Relaxed crystal structures

Zn2GeSiSb4 (I-4), relaxed in HSE06:
{"group": "I-4", "cell": {"a": 6.109, "c": 12.04}, "sites": [["Zn", "2a", 0, 0, 0], ["Zn", "2c", 0, 0.5, 0.25], ["Si", "2b", 0, 0, 0.5], ["Ge", "2d", 0, 0.5, 0.75], ["Sb", "8g", 0.2536, 0.2547, 0.1231]]}

ZnGeSb2 (I-42d), relaxed in HSE06:
{"group": "I-42d", "cell": {"a": 6.138, "c": 12.153}, "sites": [["Zn", "4a", 0, 0, 0], ["Ge", "4b", 0, 0, 0.5], ["Sb", "8d", 0.2493, 0.25, 0.125]]}

ZnSiAs2 (P-4m2), relaxed in HSE06:
{"group": "P-4m2", "cell": {"a": 3.891, "c": 5.71}, "sites": [["Zn", "1a", 0, 0, 0], ["Si", "1c", 0.5, 0.5, 0.5], ["As", "2g", 0, 0.5, 0.2563]]}

Zn2SnSiSb4 (I-4), relaxed in HSE06:
{"group": "I-4", "cell": {"a": 6.2, "c": 12.308}, "sites": [["Zn", "2a", 0, 0, 0], ["Zn", "2c", 0, 0.5, 0.25], ["Si", "2b", 0, 0, 0.5], ["Sn", "2d", 0, 0.5, 0.75], ["Sb", "8g", 0.2434, 0.2672, 0.1185]]}

ZnSiSbAs (Cc), relaxed in HSE06:
{"group": "Cc", "cell": {"a": 8.288, "b": 8.29, "c": 7.102, "beta": 126.67}, "sites": [["Zn", "4a", 0.987, 0.8882, 0], ["Si", "4a", 0.5133, 0.8631, 0.0004], ["As", "4a", 0.8715, 0.8679, 0.2506], ["Sb", "4a", 0.3823, 0.8796, 0.2498]]}

Zn2GeSiAs4 (P2221), relaxed in HSE06:
{"group": "P222_1", "cell": {"a": 5.672, "b": 11.048, "c": 5.672}, "sites": [["Zn", "2c", 0, 0.1222, 0.25], ["Zn", "2d", 0.5, 0.3722, 0.25], ["Si", "2d", 0.5, 0.877, 0.25], ["Ge", "2c", 0, 0.627, 0.25], ["As", "2a", 0.2655, 0, 0], ["As", "2b", 0.2457, 0.5, 0], ["As", "4e", 0.7456, 0.7551, 0.01]]}

Zn2GeSiAs4 (Pc), relaxed in HSE06:
{"group": "Pn", "cell": {"a": 7.98, "b": 6.827, "c": 6.532, "beta": 90.05}, "sites": [["Si", "2a", 0.125, 0.8259, 0], ["Ge", "2a", 0.3718, 0.3263, 0.0007], ["Zn", "2a", 0.6231, 0.8417, 0.0017], ["Zn", "2a", 0.8752, 0.3374, 0.0026], ["As", "2a", 0.123, 0.8232, 0.3637], ["As", "2a", 0.3796, 0.3231, 0.3761], ["As", "2a", 0.6239, 0.8474, 0.3805], ["As", "2a", 0.8682, 0.3351, 0.3811]]}

ZnSiAs2 (Pna21), relaxed in HSE06:
{"group": "Pna2_1", "cell": {"a": 6.753, "b": 7.931, "c": 6.483}, "sites": [["Zn", "4a", 0.0897, 0.1236, 0], ["Si", "4a", 0.0747, 0.6263, 0.0022], ["As", "4a", 0.0703, 0.6193, 0.6358], ["As", "4a", 0.0936, 0.1308, 0.6188]]}
